Relaxed structures from a DFT study of N at the (11-24)[1-100] symmetric tilt grain boundary in hcp Ru

They can include metastable forms and reference structures, such as a clean host or a free molecule. Learned potentials proposed many of the starting structures, and made any amorphous part.

A slab (NRu120, net moment 4.8 μB), relaxed in r2SCAN with the first 20 atoms held:
121
Lattice="4.6836 -6.8859 0 4.6836 6.8859 0 0 0 37.31" pbc="T T F"
Ru 4.282 -0.715 16.455
Ru 2.748 2.728 16.455
Ru 7.431 2.728 16.455
Ru 4.282 6.171 16.455
Ru 5.079 -5.176 17.073
Ru 1.951 -1.733 17.073
Ru 6.635 -1.733 17.073
Ru 5.079 1.71 17.073
Ru 4.288 -2.728 18.237
Ru 2.741 0.715 18.237
Ru 7.425 0.715 18.237
Ru 4.289 4.158 18.237
Ru 5.077 -5.18 19.399
Ru 1.953 -1.737 19.399
Ru 6.638 -1.737 19.399
Ru 5.076 1.706 19.399
Ru 4.279 -0.718 20.015
Ru 2.751 2.725 20.015
Ru 7.434 2.725 20.015
Ru 4.279 6.168 20.015
Ru 4.287 -1.722 6.493
Ru 2.743 1.72 6.493
Ru 7.427 1.72 6.493
Ru 4.287 5.164 6.493
Ru 5.059 -6.205 7.265
Ru 1.97 -2.763 7.265
Ru 6.654 -2.763 7.265
Ru 5.059 0.68 7.265
Ru 4.314 -3.807 7.982
Ru 2.715 -0.365 7.981
Ru 7.399 -0.365 7.981
Ru 4.314 3.079 7.982
Ru 5.087 -1.439 8.863
Ru 1.944 2.005 8.863
Ru 6.628 2.005 8.863
Ru 5.087 5.447 8.863
Ru 4.294 -5.95 9.701
Ru 2.736 -2.507 9.7
Ru 7.42 -2.507 9.7
Ru 4.294 0.936 9.701
Ru 5.073 -3.573 10.541
Ru 1.957 -0.13 10.541
Ru 6.641 -0.13 10.541
Ru 5.073 3.312 10.541
Ru 4.295 -1.191 11.364
Ru 2.735 2.251 11.364
Ru 7.418 2.251 11.364
Ru 4.295 5.694 11.364
Ru 5.086 -5.691 12.214
Ru 1.944 -2.248 12.214
Ru 6.627 -2.248 12.215
Ru 5.086 1.195 12.214
Ru 4.302 -3.311 13.053
Ru 2.728 0.132 13.053
Ru 7.412 0.132 13.053
Ru 4.301 3.574 13.052
Ru 5.075 -0.922 13.898
Ru 1.955 2.52 13.898
Ru 6.639 2.52 13.898
Ru 5.075 5.963 13.898
Ru 4.259 -5.429 14.676
Ru 2.771 -1.987 14.676
Ru 7.454 -1.987 14.676
Ru 4.259 1.457 14.676
Ru 5.048 -3.056 15.612
Ru 1.982 0.387 15.612
Ru 6.666 0.387 15.612
Ru 5.048 3.83 15.612
Ru 5.046 -3.054 20.857
Ru 1.984 0.389 20.857
Ru 6.667 0.388 20.856
Ru 5.046 3.832 20.857
Ru 4.258 -5.436 21.794
Ru 2.771 -1.988 21.791
Ru 7.452 -1.995 21.798
Ru 4.259 1.451 21.795
Ru 5.075 -0.93 22.576
Ru 1.954 2.511 22.578
Ru 6.64 2.508 22.581
Ru 5.075 5.955 22.574
Ru 4.301 -3.321 23.429
Ru 2.727 0.124 23.428
Ru 7.409 0.124 23.43
Ru 4.305 3.571 23.424
Ru 5.085 -5.687 24.245
Ru 1.944 -2.243 24.25
Ru 6.632 -2.237 24.248
Ru 5.082 1.199 24.247
Ru 4.295 -1.198 25.113
Ru 2.733 2.251 25.105
Ru 7.418 2.25 25.105
Ru 4.289 5.701 25.094
Ru 5.077 -3.579 25.933
Ru 1.946 -0.14 25.934
Ru 6.635 -0.137 25.942
Ru 5.071 3.311 25.943
Ru 4.299 0.943 26.744
Ru 4.303 -5.96 26.766
Ru 2.727 -2.516 26.775
Ru 7.417 -2.512 26.802
Ru 5.083 -1.448 27.613
Ru 1.954 2.019 27.602
Ru 6.625 2.001 27.602
Ru 5.07 5.429 27.611
Ru 4.301 -3.821 28.438
Ru 2.731 -0.372 28.443
Ru 7.434 -0.364 28.446
Ru 4.302 3.027 28.469
Ru 5.084 -6.195 29.28
Ru 1.963 -2.755 29.324
Ru 6.622 -2.77 29.338
Ru 5.009 0.666 29.283
Ru 2.715 1.691 30.043
Ru 4.242 -1.716 30.053
Ru 7.427 1.772 30.081
Ru 4.395 5.211 30.117
Ru 4.995 -4.161 30.836
Ru 1.991 -0.657 30.829
Ru 5.173 2.667 30.83
Ru 6.568 -0.506 30.895
N 7.461 -2.147 31.017

A slab (NRu120, net moment 5.4 μB), relaxed in r2SCAN with the first 20 atoms held:
121
Lattice="4.6836 -6.8859 0 4.6836 6.8859 0 0 0 37.31" pbc="T T F"
Ru 4.282 -0.715 16.455
Ru 2.748 2.728 16.455
Ru 7.431 2.728 16.455
Ru 4.282 6.171 16.455
Ru 5.079 -5.176 17.073
Ru 1.951 -1.733 17.073
Ru 6.635 -1.733 17.073
Ru 5.079 1.71 17.073
Ru 4.288 -2.728 18.237
Ru 2.741 0.715 18.237
Ru 7.425 0.715 18.237
Ru 4.289 4.158 18.237
Ru 5.077 -5.18 19.399
Ru 1.953 -1.737 19.399
Ru 6.638 -1.737 19.399
Ru 5.076 1.706 19.399
Ru 4.279 -0.718 20.015
Ru 2.751 2.725 20.015
Ru 7.434 2.725 20.015
Ru 4.279 6.168 20.015
N 3.105 3.629 5.708
Ru 2.86 1.861 6.414
Ru 4.305 4.946 6.4
Ru 4.243 -1.726 6.494
Ru 7.443 1.758 6.495
Ru 1.938 -2.741 7.229
Ru 6.597 -2.744 7.229
Ru 5.073 -6.187 7.251
Ru 5.047 0.685 7.271
Ru 4.321 -3.805 8.005
Ru 2.706 -0.378 7.983
Ru 7.436 -0.349 7.964
Ru 4.346 3.066 8.102
Ru 1.947 1.989 8.838
Ru 5.086 5.458 8.849
Ru 5.071 -1.424 8.865
Ru 6.621 1.996 8.863
Ru 4.303 -5.953 9.677
Ru 2.736 -2.503 9.697
Ru 7.406 -2.496 9.715
Ru 4.287 0.926 9.705
Ru 5.074 -3.578 10.545
Ru 1.949 -0.132 10.531
Ru 6.644 -0.133 10.524
Ru 5.076 3.304 10.558
Ru 4.297 -1.196 11.371
Ru 2.728 2.251 11.357
Ru 7.421 2.254 11.361
Ru 4.295 5.7 11.367
Ru 5.086 -5.692 12.21
Ru 1.945 -2.245 12.217
Ru 6.628 -2.249 12.216
Ru 5.088 1.192 12.212
Ru 4.302 -3.311 13.051
Ru 2.729 0.133 13.053
Ru 7.413 0.13 13.05
Ru 4.3 3.575 13.057
Ru 5.077 -0.922 13.901
Ru 1.954 2.521 13.896
Ru 6.638 2.52 13.896
Ru 5.076 5.964 13.898
Ru 4.258 -5.427 14.677
Ru 2.772 -1.985 14.68
Ru 7.454 -1.985 14.678
Ru 4.259 1.458 14.676
Ru 5.049 -3.058 15.611
Ru 1.982 0.387 15.61
Ru 6.666 0.387 15.609
Ru 5.048 3.828 15.611
Ru 5.046 -3.054 20.855
Ru 1.984 0.388 20.855
Ru 6.668 0.389 20.855
Ru 5.046 3.832 20.855
Ru 4.259 -5.437 21.796
Ru 2.771 -1.994 21.796
Ru 7.455 -1.994 21.796
Ru 4.259 1.449 21.796
Ru 5.075 -0.932 22.577
Ru 1.956 2.511 22.577
Ru 6.64 2.512 22.577
Ru 5.075 5.954 22.577
Ru 4.304 -3.316 23.427
Ru 2.726 0.127 23.427
Ru 7.41 0.127 23.427
Ru 4.304 3.569 23.427
Ru 5.084 -5.683 24.243
Ru 1.947 -2.24 24.243
Ru 6.63 -2.24 24.243
Ru 5.084 1.203 24.243
Ru 4.295 -1.198 25.111
Ru 2.736 2.245 25.111
Ru 7.42 2.245 25.111
Ru 4.295 5.688 25.111
Ru 5.078 -3.579 25.938
Ru 1.953 -0.136 25.939
Ru 6.636 -0.136 25.939
Ru 5.077 3.307 25.938
Ru 4.3 -5.955 26.77
Ru 2.729 -2.512 26.77
Ru 7.413 -2.512 26.77
Ru 4.301 0.931 26.77
Ru 5.08 -1.442 27.604
Ru 1.95 2.002 27.603
Ru 6.634 2.002 27.603
Ru 5.08 5.444 27.604
Ru 4.288 -3.831 28.452
Ru 2.743 -0.389 28.452
Ru 7.426 -0.389 28.452
Ru 4.288 3.055 28.452
Ru 5.058 -6.191 29.32
Ru 1.971 -2.748 29.32
Ru 6.655 -2.748 29.32
Ru 5.058 0.695 29.32
Ru 4.313 -1.701 30.048
Ru 2.717 1.742 30.048
Ru 7.401 1.742 30.048
Ru 4.313 5.185 30.048
Ru 5.083 -4.108 30.817
Ru 1.948 -0.663 30.817
Ru 6.632 -0.663 30.817
Ru 5.083 2.778 30.817

A slab (NRu120, net moment 4.1 μB), relaxed in r2SCAN with the first 20 atoms held:
121
Lattice="4.6836 -6.8859 0 4.6836 6.8859 0 0 0 37.31" pbc="T T F"
Ru 4.282 -0.715 16.455
Ru 2.748 2.728 16.455
Ru 7.431 2.728 16.455
Ru 4.282 6.171 16.455
Ru 5.079 -5.176 17.073
Ru 1.951 -1.733 17.073
Ru 6.635 -1.733 17.073
Ru 5.079 1.71 17.073
Ru 4.288 -2.728 18.237
Ru 2.741 0.715 18.237
Ru 7.425 0.715 18.237
Ru 4.289 4.158 18.237
Ru 5.077 -5.18 19.399
Ru 1.953 -1.737 19.399
Ru 6.638 -1.737 19.399
Ru 5.076 1.706 19.399
Ru 4.279 -0.718 20.015
Ru 2.751 2.725 20.015
Ru 7.434 2.725 20.015
Ru 4.279 6.168 20.015
Ru 4.287 -1.722 6.493
Ru 2.744 1.72 6.493
Ru 7.427 1.72 6.493
Ru 4.287 5.164 6.493
Ru 5.06 -6.206 7.265
Ru 1.97 -2.763 7.265
Ru 6.654 -2.763 7.265
Ru 5.059 0.68 7.265
Ru 4.314 -3.807 7.982
Ru 2.715 -0.365 7.981
Ru 7.399 -0.365 7.981
Ru 4.314 3.079 7.982
Ru 5.087 -1.439 8.863
Ru 1.944 2.005 8.863
Ru 6.628 2.005 8.863
Ru 5.087 5.447 8.863
Ru 4.294 -5.95 9.701
Ru 2.736 -2.507 9.7
Ru 7.42 -2.507 9.7
Ru 4.294 0.936 9.701
Ru 5.073 -3.573 10.541
Ru 1.957 -0.13 10.541
Ru 6.641 -0.13 10.541
Ru 5.073 3.312 10.541
Ru 4.295 -1.191 11.364
Ru 2.735 2.251 11.364
Ru 7.418 2.251 11.364
Ru 4.295 5.694 11.364
Ru 5.087 -5.691 12.214
Ru 1.944 -2.248 12.215
Ru 6.628 -2.248 12.214
Ru 5.086 1.194 12.214
Ru 4.302 -3.311 13.053
Ru 2.728 0.132 13.053
Ru 7.412 0.131 13.052
Ru 4.302 3.574 13.053
Ru 5.075 -0.923 13.898
Ru 1.955 2.52 13.898
Ru 6.639 2.52 13.898
Ru 5.075 5.963 13.898
Ru 4.259 -5.429 14.676
Ru 2.771 -1.987 14.677
Ru 7.454 -1.986 14.677
Ru 4.259 1.457 14.676
Ru 5.048 -3.056 15.612
Ru 1.982 0.387 15.612
Ru 6.666 0.386 15.612
Ru 5.048 3.83 15.612
Ru 5.047 -3.054 20.855
Ru 1.984 0.389 20.855
Ru 6.668 0.387 20.854
Ru 5.048 3.83 20.856
Ru 4.259 -5.438 21.796
Ru 2.771 -1.993 21.797
Ru 7.454 -1.993 21.798
Ru 4.26 1.447 21.797
Ru 5.076 -0.93 22.575
Ru 1.957 2.511 22.576
Ru 6.639 2.514 22.573
Ru 5.075 5.956 22.577
Ru 4.304 -3.316 23.425
Ru 2.728 0.124 23.429
Ru 7.409 0.126 23.428
Ru 4.303 3.569 23.423
Ru 5.086 -5.684 24.239
Ru 1.946 -2.238 24.244
Ru 6.631 -2.241 24.247
Ru 5.083 1.204 24.245
Ru 4.295 -1.199 25.117
Ru 2.735 2.245 25.109
Ru 7.419 2.247 25.107
Ru 4.294 5.684 25.114
Ru 5.079 -3.575 25.933
Ru 1.96 -0.137 25.946
Ru 6.634 -0.133 25.942
Ru 5.076 3.3 25.932
Ru 4.296 -5.963 26.751
Ru 2.737 -2.515 26.78
Ru 7.41 -2.515 26.788
Ru 4.299 0.926 26.766
Ru 5.072 -1.445 27.628
Ru 1.965 2.011 27.59
Ru 6.635 2.006 27.608
Ru 5.087 5.436 27.6
Ru 4.291 -3.82 28.469
Ru 2.739 -0.406 28.48
Ru 7.433 -0.397 28.452
Ru 4.302 3.07 28.451
Ru 5.029 -6.207 29.2
Ru 1.983 -2.763 29.319
Ru 6.617 -2.732 29.335
Ru 5.044 0.698 29.292
Ru 4.324 5.188 30.044
Ru 4.305 -1.685 30.06
Ru 2.769 1.758 30.083
Ru 7.437 1.764 30.092
Ru 6.621 -0.621 30.814
Ru 5.13 2.776 30.815
Ru 5.044 -4.336 30.916
Ru 1.826 -0.519 30.896
N 1.589 1.256 31.606

A slab (NRu120, net moment 3.6 μB), relaxed in r2SCAN with the first 20 atoms held:
121
Lattice="4.6836 -6.8859 0 4.6836 6.8859 0 0 0 37.31" pbc="T T F"
Ru 4.282 -0.715 16.455
Ru 2.748 2.728 16.455
Ru 7.431 2.728 16.455
Ru 4.282 6.171 16.455
Ru 5.079 -5.176 17.073
Ru 1.951 -1.733 17.073
Ru 6.635 -1.733 17.073
Ru 5.079 1.71 17.073
Ru 4.288 -2.728 18.237
Ru 2.741 0.715 18.237
Ru 7.425 0.715 18.237
Ru 4.289 4.158 18.237
Ru 5.077 -5.18 19.399
Ru 1.953 -1.737 19.399
Ru 6.638 -1.737 19.399
Ru 5.076 1.706 19.399
Ru 4.279 -0.718 20.015
Ru 2.751 2.725 20.015
Ru 7.434 2.725 20.015
Ru 4.279 6.168 20.015
N 3.106 3.632 5.709
Ru 2.859 1.863 6.413
Ru 4.303 4.95 6.401
Ru 4.242 -1.72 6.494
Ru 7.439 1.76 6.494
Ru 1.938 -2.741 7.232
Ru 6.599 -2.743 7.232
Ru 5.074 -6.185 7.25
Ru 5.048 0.687 7.268
Ru 4.322 -3.803 8.011
Ru 2.705 -0.375 7.986
Ru 7.438 -0.346 7.962
Ru 4.347 3.068 8.102
Ru 1.947 1.991 8.838
Ru 5.087 5.46 8.848
Ru 5.07 -1.424 8.864
Ru 6.621 1.999 8.862
Ru 4.303 -5.952 9.677
Ru 2.737 -2.5 9.697
Ru 7.408 -2.495 9.715
Ru 4.287 0.927 9.705
Ru 5.074 -3.576 10.545
Ru 1.95 -0.13 10.532
Ru 6.644 -0.132 10.523
Ru 5.076 3.306 10.558
Ru 4.297 -1.195 11.371
Ru 2.728 2.252 11.357
Ru 7.422 2.256 11.361
Ru 4.295 5.701 11.367
Ru 5.086 -5.691 12.211
Ru 1.945 -2.244 12.217
Ru 6.628 -2.248 12.216
Ru 5.088 1.193 12.211
Ru 4.302 -3.31 13.052
Ru 2.729 0.134 13.053
Ru 7.413 0.131 13.05
Ru 4.3 3.576 13.057
Ru 5.077 -0.921 13.901
Ru 1.954 2.522 13.896
Ru 6.638 2.521 13.896
Ru 5.076 5.965 13.898
Ru 4.258 -5.427 14.677
Ru 2.772 -1.984 14.68
Ru 7.454 -1.984 14.678
Ru 4.259 1.459 14.676
Ru 5.049 -3.057 15.61
Ru 1.982 0.387 15.61
Ru 6.666 0.387 15.609
Ru 5.048 3.829 15.611
Ru 5.046 -3.054 20.855
Ru 1.984 0.389 20.855
Ru 6.668 0.389 20.855
Ru 5.046 3.832 20.855
Ru 4.259 -5.437 21.796
Ru 2.771 -1.994 21.796
Ru 7.455 -1.994 21.796
Ru 4.259 1.449 21.796
Ru 5.075 -0.932 22.577
Ru 1.956 2.511 22.577
Ru 6.64 2.512 22.577
Ru 5.075 5.954 22.577
Ru 4.304 -3.316 23.427
Ru 2.726 0.127 23.427
Ru 7.41 0.127 23.427
Ru 4.304 3.569 23.427
Ru 5.084 -5.683 24.243
Ru 1.947 -2.24 24.243
Ru 6.63 -2.24 24.243
Ru 5.084 1.203 24.243
Ru 4.295 -1.198 25.111
Ru 2.736 2.245 25.111
Ru 7.42 2.245 25.111
Ru 4.295 5.688 25.111
Ru 5.078 -3.579 25.938
Ru 1.953 -0.136 25.939
Ru 6.636 -0.136 25.939
Ru 5.078 3.307 25.938
Ru 4.301 -5.955 26.77
Ru 2.73 -2.512 26.77
Ru 7.413 -2.512 26.77
Ru 4.3 0.931 26.77
Ru 5.08 -1.442 27.604
Ru 1.95 2.002 27.603
Ru 6.634 2.002 27.603
Ru 5.08 5.444 27.604
Ru 4.288 -3.831 28.452
Ru 2.743 -0.389 28.452
Ru 7.426 -0.389 28.452
Ru 4.288 3.055 28.452
Ru 5.058 -6.191 29.32
Ru 1.971 -2.748 29.32
Ru 6.655 -2.748 29.32
Ru 5.058 0.695 29.32
Ru 4.313 -1.701 30.048
Ru 2.717 1.742 30.048
Ru 7.401 1.742 30.048
Ru 4.313 5.185 30.048
Ru 5.083 -4.108 30.817
Ru 1.948 -0.663 30.817
Ru 6.632 -0.663 30.817
Ru 5.083 2.778 30.817
